Relaxed structures from a DFT study of the asymmetric 26.5° grain boundary (7 -12 4)/(-13 -6 2) (Σ19) in L12 Al3Sc

They can include metastable forms and reference structures, such as a clean host or a free molecule. Learned potentials proposed many of the starting structures, and made any amorphous part.

A form of the boundary (309 Al and 103 Sc atoms), relaxed in r2SCAN:
412
Lattice="12.923 0 -0.0061 1.2923 18.6826 0.0088 -0.3978 1.8151 30.0882" pbc="T T T"
Sc 7.108 9.341 0
Al 3.883 16.26 0.142
Al 10.339 16.263 0.124
Al 5.814 4.522 0.27
Sc 12.267 4.518 0.276
Al 2.605 11.444 0.448
Al 9.043 11.436 0.46
Sc 5.814 18.367 0.566
Al 12.275 18.365 0.561
Al 1.296 6.61 0.704
Al 7.741 6.618 0.684
Sc 10.988 13.537 0.847
Al 4.541 13.529 0.876
Al 6.448 1.799 0.989
Al 12.923 1.792 0.99
Al 9.683 8.715 1.119
Sc 3.254 8.714 1.151
Al 6.463 15.625 1.278
Al 12.923 15.633 1.278
Al 1.943 3.897 1.427
Sc 8.388 3.891 1.414
Al 11.639 10.81 1.539
Al 5.186 10.818 1.611
Sc 1.941 17.735 1.685
Al 8.393 17.745 1.692
Al 3.886 5.983 1.83
Al 10.322 5.998 1.822
Al 13.599 12.926 1.975
Al 2.582 1.162 2.14
Al 9.026 1.165 2.111
Sc 7.114 12.915 2.061
Sc 12.295 8.076 2.235
Al 5.829 8.108 2.281
Al 2.596 15.005 2.409
Al 9.046 15.016 2.394
Al 10.978 3.274 2.534
Sc 4.507 3.272 2.587
Al 1.344 10.183 2.695
Al 7.742 10.201 2.738
Al 4.521 17.108 2.816
Sc 10.968 17.121 2.811
Al 6.439 5.368 2.961
Al 12.917 5.358 2.966
Al 5.149 0.54 3.241
Al 11.627 0.547 3.228
Sc 3.24 12.3 3.176
Al 9.718 12.299 3.159
Al 1.968 7.42 3.387
Sc 8.385 7.481 3.432
Al 11.623 14.39 3.531
Al 5.178 14.36 3.613
Sc 0.652 2.656 3.684
Al 7.075 2.674 3.697
Al 10.356 9.597 3.749
Al 3.917 9.572 3.921
Sc 7.1 16.476 3.943
Al 13.542 16.472 3.952
Al 9.023 4.741 4.081
Al 2.583 4.743 4.159
Sc 12.366 11.704 4.181
Al 5.792 11.674 4.421
Al 2.565 18.586 4.37
Al 9.032 18.593 4.408
Sc 4.528 6.827 4.497
Al 10.97 6.867 4.501
Al 1.299 13.788 4.7
Sc 9.623 2.02 4.77
Al 7.79 13.762 4.805
Al 3.195 2.037 4.903
Al 13.048 8.903 4.856
Al 6.452 8.95 5.054
Sc 3.216 15.864 5.058
Al 9.659 15.858 5.077
Al 11.602 4.117 5.214
Al 11.647 17.997 5.448
Al 5.048 4.169 5.459
Al 2.048 11.038 5.488
Sc 8.445 11.055 5.455
Al 5.144 17.957 5.487
Sc 0.597 6.191 5.655
Al 7.037 6.187 5.653
Sc 5.762 1.445 5.854
Al 12.271 1.452 5.872
Al 2.687 8.137 6.114
Al 9.032 8.384 6.146
Al 11.253 10.318 6.175
Al 3.8 13.17 6.162
Al 5.78 15.242 6.227
Sc 12.138 15.186 6.226
Al 1.383 3.503 6.491
Al 7.586 3.573 6.555
Al 1.26 17.221 6.599
Al 7.752 17.438 6.573
Sc 9.613 5.661 6.694
Al 10.443 12.759 6.802
Sc 4.524 10.306 6.857
Al 13.131 12.509 6.927
Sc 1.854 0.636 7.079
Al 11.56 7.713 7.133
Al 6.411 12.634 7.12
Al 3.194 5.458 7.219
Al 10.203 2.946 7.277
Al 5.157 7.358 7.278
Al 1.837 14.682 7.539
Sc 8.433 14.767 7.459
Sc 0.819 9.484 7.559
Al 10.257 17.047 7.574
Al 3.817 16.614 7.741
Al 7.249 9.93 7.76
Al 12.011 4.789 8.006
Al 6.014 18.701 8.018
Sc 12.48 18.862 8.04
Sc 7.776 1.1 8.277
Al 7.194 6.023 8.337
Al 0.908 6.68 8.42
Sc 10.053 9.91 8.421
Al 0.178 2.432 8.613
Sc 3.645 2.676 8.62
Al 5.983 15.897 8.814
Al 3.144 8.14 8.875
Al 12.376 16.134 8.87
Al 9.553 7.27 9.124
Al 12.478 11.238 9.066
Sc 2.355 12.283 9.054
Al 8.559 12.276 9.063
Al 6.356 3.52 9.319
Al 1.774 17.485 9.328
Al 8.211 17.174 9.423
Al 10.198 2.179 9.602
Al 5.693 8.756 9.561
Al 5.106 13.297 9.703
Sc 11.229 13.618 9.671
Al 12.094 8.557 9.758
Al 4.234 18.595 9.883
Al 2.138 4.742 9.96
Sc 8.963 4.662 10.027
Al 10.724 18.321 10.084
Sc 4.898 5.952 10.226
Al 8.118 9.72 10.319
Al 1.645 9.854 10.302
Al 1.099 14.622 10.318
Al 5.598 0.943 10.418
Sc 7.604 14.578 10.549
Al 11.571 5.852 10.596
Al 12.178 0.939 10.662
Al 4.335 10.851 10.678
Sc 3.719 15.778 10.768
Al 10.66 10.949 10.932
Al 1.69 2.22 10.98
Al 10.119 15.818 11.037
Al 8.048 2.104 11.093
Al 7.531 7.037 11.122
Sc 1.149 7.16 11.2
Al 4.322 3.322 11.442
Al 6.86 11.981 11.381
Al 13.336 12.151 11.402
Al 6.242 17.004 11.453
Sc 12.751 16.973 11.539
Al 3.699 8.284 11.688
Al 10.9 3.37 11.755
Sc 10.118 8.235 11.784
Al 3.055 13.188 11.835
Al 9.485 13.189 12.007
Al 6.879 4.45 12.087
Al 2.423 18.137 12.068
Sc 8.803 18.151 12.126
Al 0.47 4.465 12.177
Sc 6.243 9.373 12.375
Al 12.702 9.432 12.376
Al 5.597 14.345 12.506
Al 12.058 14.36 12.506
Al 3.046 5.605 12.625
Sc 4.969 19.347 12.587
Al 9.49 5.587 12.748
Al 11.425 19.342 12.662
Sc 2.381 10.583 12.919
Al 8.808 10.557 12.996
Al 1.761 15.486 13.003
Al 6.232 1.811 13.185
Al 5.596 6.738 13.203
Al 8.188 15.532 13.157
Sc 12.746 1.807 13.274
Al 12.09 6.757 13.325
Al 4.962 11.73 13.463
Sc 11.405 11.741 13.561
Al 4.335 16.674 13.577
Al 2.383 3.004 13.687
Al 10.769 16.69 13.693
Sc 8.823 2.966 13.784
Al 1.748 7.928 13.874
Al 8.193 7.913 13.884
Al 1.088 12.905 14.058
Sc 7.541 12.904 14.119
Sc 4.957 4.13 14.239
Al 6.894 17.84 14.209
Al 13.355 17.833 14.192
Al 11.427 4.135 14.391
Al 4.324 9.096 14.434
Al 10.772 9.084 14.492
Sc 3.672 14.049 14.624
Al 10.123 14.066 14.689
Al 3.055 19.022 14.737
Al 7.548 5.291 14.847
Al 9.492 19.003 14.8
Sc 1.093 5.305 14.895
Al 6.902 10.256 15.044
Al 13.363 10.256 15.037
Al 6.255 15.222 15.24
Sc 12.71 15.208 15.192
Al 4.311 1.51 15.287
Al 10.748 1.491 15.35
Al 3.68 6.447 15.398
Sc 10.132 6.464 15.463
Al 3.031 11.429 15.595
Al 9.48 11.417 15.653
Al 2.377 16.378 15.696
Sc 8.846 16.383 15.848
Al 0.448 2.679 15.895
Al 6.91 2.673 15.878
Sc 6.262 7.609 15.968
Al 12.715 7.607 16.029
Al 5.61 12.6 16.203
Al 12.055 12.585 16.213
Sc 4.98 17.547 16.303
Al 3.034 3.823 16.394
Al 11.42 17.509 16.4
Al 9.468 3.839 16.511
Sc 2.398 8.772 16.526
Al 8.841 8.783 16.624
Al 1.713 13.756 16.762
Sc 1.057 18.706 16.813
Al 5.615 4.98 16.93
Al 8.207 13.775 16.884
Al 7.571 18.702 16.902
Al 12.042 5.027 17.084
Al 4.995 9.956 17.091
Sc 11.422 9.93 17.168
Al 4.313 14.926 17.339
Al 2.378 1.17 17.425
Sc 8.834 1.166 17.5
Al 10.757 14.908 17.462
Al 1.745 6.153 17.581
Al 8.206 6.168 17.581
Al 1.101 11.081 17.711
Sc 7.56 11.14 17.712
Al 13.333 16.048 17.91
Sc 5.001 2.362 17.962
Al 11.38 2.376 18.019
Al 6.924 16.063 18
Al 4.319 7.324 18.08
Al 10.748 7.325 18.253
Sc 3.685 12.278 18.304
Al 2.904 17.143 18.332
Al 10.104 12.229 18.399
Sc 1.052 3.54 18.548
Al 7.561 3.509 18.634
Al 9.481 17.19 18.645
Al 0.467 8.362 18.685
Al 6.944 8.532 18.707
Sc 12.654 13.353 18.888
Al 3.684 4.695 19.05
Al 6.272 13.476 18.965
Al 5.756 18.409 18.994
Al 12.113 18.293 19.107
Al 3.144 9.564 19.155
Sc 10.085 4.734 19.319
Al 9.468 9.662 19.409
Al 1.625 19.574 19.425
Sc 6.199 5.935 19.539
Al 2.232 14.661 19.491
Al 8.205 19.57 19.669
Al 12.704 5.891 19.769
Al 12.158 10.659 19.785
Al 5.686 10.793 19.769
Sc 8.905 14.561 19.861
Al 3.079 2.192 20.003
Al 11.665 15.771 20.127
Sc 4.84 15.851 20.06
Al 9.569 1.918 20.204
Al 1.709 11.956 20.329
Sc 2.574 6.895 20.417
Al 8.697 7.216 20.385
Al 8.11 11.757 20.526
Al 3.605 18.334 20.485
Al 5.592 3.339 20.664
Al 12.029 3.028 20.759
Al 7.447 16.992 20.768
Al 5.244 8.237 21.024
Sc 11.449 8.23 21.033
Al 1.325 9.275 21.021
Al 4.25 13.243 20.963
Al 1.427 4.379 21.217
Al 10.66 12.373 21.212
Al 7.82 4.616 21.273
Sc 10.158 17.836 21.467
Al 13.625 18.081 21.475
Sc 3.75 10.603 21.666
Al 12.895 13.833 21.668
Al 6.609 14.489 21.751
Sc 6.028 19.412 21.811
Sc 1.323 1.651 22.047
Al 7.789 1.811 22.069
Al 1.792 15.724 22.082
Al 9.987 3.899 22.346
Al 6.555 10.583 22.327
Al 3.546 3.466 22.513
Al 11.966 5.831 22.548
Sc 12.984 11.029 22.528
Sc 5.371 5.746 22.628
Al 8.646 13.155 22.809
Al 3.6 17.567 22.81
Al 10.609 15.055 22.868
Al 7.392 7.879 22.968
Al 2.244 12.8 22.954
Sc 11.95 19.877 23.008
Al 0.672 8.004 23.16
Sc 9.279 10.207 23.23
Al 3.361 7.754 23.285
Sc 4.19 14.852 23.394
Al 6.052 3.074 23.514
Al 12.543 3.292 23.488
Al 6.217 16.939 23.533
Al 12.42 17.01 23.596
Sc 1.666 5.327 23.862
Al 8.023 5.271 23.86
Al 10.003 7.343 23.925
Al 2.55 10.195 23.912
Al 4.771 12.129 23.941
Al 11.116 12.376 23.973
Al 1.532 19.061 24.215
Sc 8.042 19.068 24.233
Al 6.766 14.326 24.434
Sc 13.207 14.322 24.432
Al 2.156 2.516 24.639
Al 8.66 2.556 24.6
Sc 5.358 9.458 24.632
Al 11.756 9.475 24.599
Al 8.755 16.344 24.629
Al 2.201 16.396 24.873
Sc 10.587 4.649 25.029
Al 4.145 4.655 25.01
Al 7.351 11.563 25.033
Al 0.755 11.61 25.231
Al 10.608 18.476 25.184
Al 6.013 6.75 25.282
Sc 4.181 18.493 25.317
Al 12.504 6.724 25.387
Al 2.834 13.646 25.587
Sc 9.276 13.685 25.59
Al 4.771 1.92 25.68
Al 11.238 1.926 25.717
Al 8.011 8.839 25.666
Sc 1.437 8.809 25.906
Al 11.22 15.77 25.928
Al 4.781 15.771 26.006
Al 0.262 4.041 26.135
Sc 6.703 4.037 26.144
Al 9.887 10.941 26.166
Al 3.447 10.916 26.338
Al 6.728 17.839 26.39
Sc 13.151 17.857 26.403
Al 8.625 6.153 26.474
Al 2.181 6.123 26.556
Sc 5.418 13.032 26.655
Al 11.835 13.093 26.701
Al 8.655 19.973 26.846
Al 4.085 8.214 26.928
Sc 10.563 8.213 26.912
Al 2.177 19.965 26.86
Al 7.364 15.145 27.126
Al 0.886 15.155 27.121
Sc 2.835 3.392 27.276
Al 9.282 3.405 27.271
Al 6.062 10.312 27.349
Al 12.459 10.33 27.392
Sc 9.297 17.241 27.5
Al 2.825 17.239 27.553
Al 4.757 5.497 27.693
Al 11.207 5.507 27.678
Al 7.974 12.405 27.806
Sc 1.509 12.437 27.852
Al 11.221 19.351 27.947
Sc 6.689 7.598 28.026
Al 4.777 19.348 27.976
Al 0.204 7.587 28.112
Al 3.482 14.515 28.265
Al 9.917 14.53 28.257
Al 5.411 2.768 28.395
Sc 11.862 2.778 28.402
Al 2.164 9.703 28.548
Al 8.617 9.695 28.476
Sc 5.415 16.622 28.673
Al 11.86 16.616 28.66
Al 0.88 4.88 28.809
Al 7.341 4.888 28.809
Sc 10.549 11.799 28.937
Al 4.121 11.798 28.968
Al 0.88 18.721 29.097
Al 7.355 18.713 29.098
Sc 2.815 6.976 29.24
Al 9.263 6.984 29.211
Al 6.062 13.895 29.403
Al 12.507 13.903 29.383
Al 1.528 2.148 29.526
Sc 7.989 2.146 29.521
Al 4.76 9.077 29.627
Al 11.199 9.069 29.639
Sc 1.536 15.995 29.811
Al 7.989 15.991 29.817
Al 9.921 4.252 29.945
Al 3.464 4.25 29.963
Al 0.248 11.156 30.088

A form of the boundary (309 Al and 103 Sc atoms), relaxed in r2SCAN:
412
Lattice="12.923 0 -0.0028 1.2923 18.6826 -0.0012 -0.3987 1.8287 30.0828" pbc="T T T"
Al 0.646 9.341 0
Sc 7.108 9.341 0
Al 3.884 16.261 0.144
Al 10.34 16.261 0.127
Al 5.811 4.524 0.268
Sc 12.268 4.517 0.276
Al 2.605 11.445 0.447
Al 9.042 11.437 0.451
Sc 5.817 18.367 0.566
Al 12.275 18.367 0.56
Al 1.296 6.61 0.705
Al 7.742 6.619 0.686
Al 4.539 13.529 0.875
Sc 10.99 13.534 0.857
Al 6.448 1.801 0.988
Al 12.925 1.793 0.989
Al 9.682 8.712 1.12
Sc 3.252 8.714 1.152
Al 6.465 15.624 1.28
Al 12.925 15.638 1.273
Al 1.944 3.898 1.426
Sc 8.386 3.892 1.411
Al 11.637 10.806 1.535
Al 5.183 10.818 1.612
Sc 1.942 17.737 1.686
Al 8.396 17.744 1.695
Al 3.884 5.984 1.831
Al 10.321 5.997 1.82
Al 13.602 12.931 1.972
Al 2.584 1.163 2.139
Al 9.028 1.167 2.108
Sc 7.112 12.913 2.057
Sc 12.294 8.074 2.233
Al 5.825 8.108 2.281
Al 2.598 15.007 2.409
Al 9.051 15.009 2.402
Al 10.979 3.275 2.532
Sc 4.507 3.274 2.586
Al 1.344 10.181 2.693
Al 7.739 10.198 2.735
Al 4.525 17.109 2.816
Sc 10.973 17.119 2.814
Al 6.436 5.369 2.961
Al 12.918 5.359 2.964
Al 5.151 0.54 3.241
Al 11.629 0.552 3.225
Sc 3.238 12.301 3.176
Al 9.716 12.294 3.167
Al 1.962 7.423 3.389
Sc 8.382 7.479 3.433
Al 11.623 14.386 3.549
Al 5.173 14.364 3.604
Sc 0.655 2.66 3.682
Al 7.076 2.673 3.696
Al 10.359 9.583 3.752
Al 3.905 9.575 3.927
Sc 7.106 16.473 3.948
Al 13.552 16.483 3.945
Al 9.02 4.742 4.08
Al 2.582 4.744 4.159
Sc 12.375 11.699 4.157
Al 5.782 11.672 4.419
Al 2.574 18.593 4.369
Al 9.035 18.597 4.404
Sc 4.522 6.83 4.5
Al 10.967 6.866 4.497
Al 1.311 13.784 4.713
Sc 9.624 2.023 4.767
Al 7.773 13.754 4.798
Al 3.199 2.038 4.902
Al 13.021 8.91 4.86
Al 6.443 8.951 5.05
Al 9.672 15.849 5.082
Sc 3.219 15.867 5.058
Al 11.602 4.119 5.214
Sc 8.422 11.048 5.444
Al 11.644 18.013 5.447
Al 5.047 4.168 5.459
Al 2.03 11.072 5.514
Al 5.149 17.957 5.488
Sc 0.592 6.194 5.653
Al 7.034 6.188 5.654
Sc 5.768 1.439 5.853
Al 12.277 1.459 5.872
Al 2.674 8.141 6.116
Al 9.03 8.391 6.145
Al 10.409 13.027 6.092
Al 11.232 10.391 6.178
Al 3.801 13.173 6.164
Al 5.783 15.239 6.228
Sc 12.185 15.255 6.203
Al 1.385 3.505 6.488
Al 7.587 3.574 6.554
Al 1.278 17.241 6.595
Al 7.761 17.425 6.578
Sc 9.612 5.666 6.691
Sc 4.512 10.3 6.857
Al 13.014 12.537 6.928
Sc 1.862 0.642 7.081
Al 11.554 7.729 7.121
Al 6.389 12.62 7.119
Al 3.189 5.462 7.216
Al 10.202 2.948 7.274
Al 5.15 7.355 7.28
Sc 0.799 9.496 7.55
Al 1.835 14.679 7.536
Sc 8.442 14.733 7.451
Al 10.265 17.036 7.582
Al 3.821 16.615 7.744
Al 7.243 9.93 7.762
Al 12.007 4.794 8.004
Al 6.024 18.698 8.019
Sc 12.488 18.864 8.039
Sc 7.784 1.1 8.276
Al 7.192 6.025 8.337
Al 0.9 6.687 8.416
Sc 10.05 9.916 8.426
Al 0.181 2.439 8.612
Sc 3.653 2.68 8.614
Al 5.993 15.895 8.809
Al 3.136 8.142 8.874
Al 12.389 16.135 8.868
Sc 2.361 12.284 9.042
Al 9.552 7.272 9.122
Al 12.498 11.229 9.096
Al 8.526 12.262 9.099
Al 6.361 3.521 9.319
Al 1.784 17.487 9.327
Al 8.218 17.173 9.42
Al 10.206 2.179 9.599
Al 5.69 8.751 9.56
Sc 11.216 13.618 9.618
Al 5.114 13.294 9.7
Al 12.094 8.554 9.755
Al 4.239 18.599 9.882
Al 2.136 4.742 9.954
Sc 8.968 4.662 10.02
Al 10.732 18.317 10.081
Sc 4.895 5.95 10.225
Al 8.112 9.715 10.32
Al 1.643 9.856 10.299
Al 1.101 14.615 10.311
Al 5.603 0.944 10.417
Al 11.573 5.851 10.594
Sc 7.61 14.58 10.552
Al 12.185 0.938 10.66
Al 4.336 10.85 10.675
Sc 3.725 15.777 10.765
Al 10.652 10.961 10.926
Al 1.696 2.218 10.977
Al 10.129 15.813 11.029
Al 8.053 2.104 11.091
Al 7.532 7.033 11.122
Sc 1.15 7.16 11.197
Al 4.326 3.321 11.44
Al 6.864 11.979 11.385
Al 13.343 12.156 11.407
Al 6.248 17.004 11.45
Sc 12.758 16.969 11.536
Al 3.7 8.281 11.688
Al 10.902 3.368 11.753
Sc 10.119 8.237 11.777
Al 3.057 13.186 11.832
Al 9.492 13.192 12.003
Al 6.883 4.448 12.085
Al 2.428 18.136 12.065
Sc 8.808 18.148 12.12
Al 0.472 4.463 12.175
Sc 6.241 9.37 12.376
Al 12.703 9.434 12.37
Al 5.602 14.342 12.505
Al 12.061 14.358 12.499
Al 3.047 5.602 12.623
Sc 4.975 19.345 12.585
Al 9.493 5.586 12.744
Al 11.43 19.34 12.661
Sc 2.386 10.58 12.918
Al 8.809 10.557 12.995
Al 1.765 15.483 13.001
Al 6.237 1.81 13.183
Al 5.596 6.735 13.201
Al 8.194 15.532 13.156
Sc 12.75 1.805 13.272
Al 12.091 6.757 13.321
Al 4.965 11.728 13.466
Sc 11.408 11.74 13.559
Al 4.339 16.673 13.575
Al 2.386 3.002 13.685
Al 10.775 16.687 13.689
Sc 8.827 2.965 13.781
Al 1.75 7.927 13.872
Al 8.196 7.912 13.881
Al 1.092 12.904 14.058
Sc 7.546 12.904 14.119
Sc 4.959 4.128 14.239
Al 6.898 17.839 14.207
Al 13.359 17.832 14.189
Al 11.429 4.134 14.389
Al 4.326 9.092 14.434
Al 10.775 9.084 14.487
Sc 3.676 14.047 14.622
Al 10.128 14.065 14.685
Al 3.059 19.02 14.735
Al 7.55 5.289 14.843
Al 9.495 19.002 14.797
Sc 1.096 5.303 14.893
Al 6.905 10.255 15.041
Al 13.367 10.255 15.039
Al 6.26 15.22 15.24
Sc 12.715 15.207 15.19
Al 4.315 1.508 15.285
Al 10.751 1.489 15.348
Al 3.682 6.445 15.398
Sc 10.134 6.463 15.461
Al 3.035 11.426 15.596
Al 9.484 11.418 15.649
Al 2.381 16.376 15.694
Sc 8.851 16.382 15.844
Al 0.451 2.678 15.893
Al 6.912 2.671 15.876
Sc 6.264 7.606 15.964
Al 12.718 7.606 16.025
Al 5.614 12.598 16.202
Al 12.06 12.583 16.211
Sc 4.983 17.545 16.302
Al 3.035 3.823 16.394
Al 11.424 17.507 16.398
Al 9.471 3.837 16.508
Sc 2.402 8.77 16.524
Al 8.845 8.782 16.617
Al 1.719 13.753 16.761
Sc 1.06 18.705 16.81
Al 5.616 4.978 16.927
Al 8.214 13.775 16.882
Al 7.574 18.7 16.899
Al 12.045 5.027 17.082
Al 5.001 9.953 17.088
Sc 11.424 9.93 17.165
Al 4.317 14.924 17.339
Al 2.38 1.169 17.422
Sc 8.835 1.164 17.498
Al 10.763 14.908 17.46
Al 1.749 6.152 17.584
Al 8.209 6.167 17.578
Al 1.107 11.076 17.713
Sc 7.569 11.14 17.707
Al 13.338 16.047 17.908
Sc 5.002 2.361 17.962
Al 11.382 2.374 18.018
Al 6.928 16.061 17.998
Al 4.318 7.318 18.08
Al 10.753 7.324 18.251
Sc 3.691 12.273 18.306
Al 2.908 17.142 18.329
Al 10.111 12.229 18.395
Sc 1.052 3.54 18.547
Al 7.562 3.506 18.633
Al 9.484 17.189 18.642
Al 0.468 8.354 18.676
Al 6.946 8.531 18.697
Sc 12.66 13.35 18.885
Al 6.278 13.477 18.961
Al 5.757 18.406 18.992
Al 3.681 4.697 19.054
Al 12.115 18.292 19.106
Al 3.158 9.549 19.157
Sc 10.085 4.732 19.318
Al 9.474 9.66 19.408
Al 1.625 19.572 19.423
Sc 6.2 5.929 19.531
Al 2.237 14.659 19.489
Al 8.207 19.565 19.665
Al 12.709 5.894 19.772
Al 12.167 10.654 19.783
Al 5.698 10.794 19.762
Sc 8.915 14.559 19.858
Al 3.078 2.192 20.001
Sc 4.842 15.848 20.063
Al 11.674 15.768 20.129
Al 9.571 1.911 20.201
Al 1.716 11.956 20.328
Al 8.696 7.215 20.383
Sc 2.594 6.892 20.465
Al 8.12 11.759 20.523
Al 3.604 18.33 20.484
Al 5.592 3.337 20.663
Al 12.027 3.022 20.756
Al 7.449 16.989 20.764
Al 5.284 8.248 20.983
Sc 11.449 8.225 21.041
Al 1.312 9.281 20.987
Al 4.258 13.238 20.961
Al 1.421 4.375 21.215
Al 10.674 12.368 21.209
Al 7.817 4.615 21.274
Sc 10.157 17.83 21.469
Al 13.629 18.071 21.471
Sc 3.76 10.594 21.657
Al 12.91 13.822 21.667
Al 6.618 14.485 21.746
Sc 6.026 19.41 21.807
Sc 1.322 1.646 22.044
Al 7.786 1.812 22.063
Al 1.804 15.716 22.079
Al 9.989 3.895 22.339
Al 6.567 10.579 22.321
Al 3.545 3.473 22.501
Al 11.975 5.831 22.547
Sc 13.011 11.014 22.533
Sc 5.369 5.777 22.632
Al 8.66 13.155 22.803
Al 3.608 17.562 22.809
Al 10.621 15.048 22.867
Al 7.421 7.89 22.963
Al 2.256 12.781 22.962
Sc 11.949 19.868 23.002
Al 0.796 7.973 23.155
Sc 9.298 10.209 23.226
Sc 4.199 14.843 23.392
Al 6.049 3.085 23.505
Al 12.532 3.269 23.488
Al 6.223 16.936 23.529
Al 12.425 17.005 23.595
Sc 1.625 5.255 23.88
Al 8.027 5.271 23.855
Al 10.009 7.337 23.919
Al 2.578 10.119 23.905
Al 4.78 12.119 23.938
Al 3.401 7.483 23.991
Al 11.136 12.369 23.967
Al 1.533 19.051 24.21
Sc 8.042 19.071 24.229
Al 6.776 14.322 24.429
Sc 13.218 14.316 24.43
Al 2.166 2.497 24.636
Al 8.661 2.553 24.595
Al 11.78 9.438 24.568
Sc 5.388 9.462 24.639
Al 8.763 16.342 24.624
Al 2.208 16.391 24.869
Sc 10.591 4.643 25.025
Al 4.138 4.661 25.001
Al 7.367 11.559 25.033
Al 0.789 11.6 25.223
Al 10.611 18.472 25.181
Al 6.037 6.756 25.284
Sc 4.186 18.487 25.316
Al 12.499 6.725 25.37
Al 2.843 13.643 25.586
Sc 9.288 13.68 25.583
Al 4.775 1.913 25.679
Al 11.236 1.917 25.714
Al 8.028 8.837 25.664
Sc 1.435 8.811 25.926
Al 11.228 15.766 25.924
Al 4.79 15.768 26.003
Al 0.258 4.027 26.138
Sc 6.704 4.037 26.135
Al 9.905 10.935 26.155
Al 3.451 10.927 26.331
Al 6.734 17.837 26.387
Sc 13.156 17.849 26.401
Al 2.187 6.124 26.534
Al 8.637 6.146 26.478
Sc 5.429 13.03 26.65
Al 11.848 13.087 26.694
Al 8.659 19.969 26.842
Al 4.094 8.215 26.916
Sc 10.572 8.209 26.906
Al 2.181 19.958 26.858
Al 7.374 15.141 27.122
Al 0.892 15.151 27.118
Sc 2.837 3.391 27.268
Al 9.286 3.4 27.267
Al 6.071 10.312 27.348
Al 12.466 10.329 27.389
Sc 9.303 17.236 27.497
Al 2.831 17.234 27.551
Al 4.76 5.5 27.68
Al 11.212 5.503 27.673
Al 7.985 12.402 27.802
Sc 1.516 12.436 27.85
Al 11.226 19.347 27.944
Sc 6.698 7.597 28.025
Al 4.782 19.343 27.975
Al 0.208 7.579 28.11
Al 3.489 14.513 28.263
Al 9.926 14.525 28.252
Al 5.414 2.766 28.388
Sc 11.868 2.773 28.397
Al 2.173 9.704 28.548
Al 8.627 9.692 28.471
Sc 5.424 16.617 28.672
Al 11.866 16.612 28.657
Al 0.885 4.872 28.81
Al 7.346 4.886 28.803
Sc 10.558 11.795 28.931
Al 4.128 11.798 28.963
Al 0.886 18.717 29.094
Al 7.363 18.709 29.095
Sc 2.82 6.975 29.226
Al 9.271 6.981 29.207
Al 6.068 13.891 29.396
Al 12.514 13.9 29.378
Al 1.535 2.142 29.523
Sc 7.993 2.143 29.517
Al 4.769 9.072 29.632
Al 11.205 9.065 29.635
Sc 1.542 15.993 29.807
Al 7.999 15.985 29.814
Al 9.927 4.249 29.938
Al 3.47 4.249 29.956
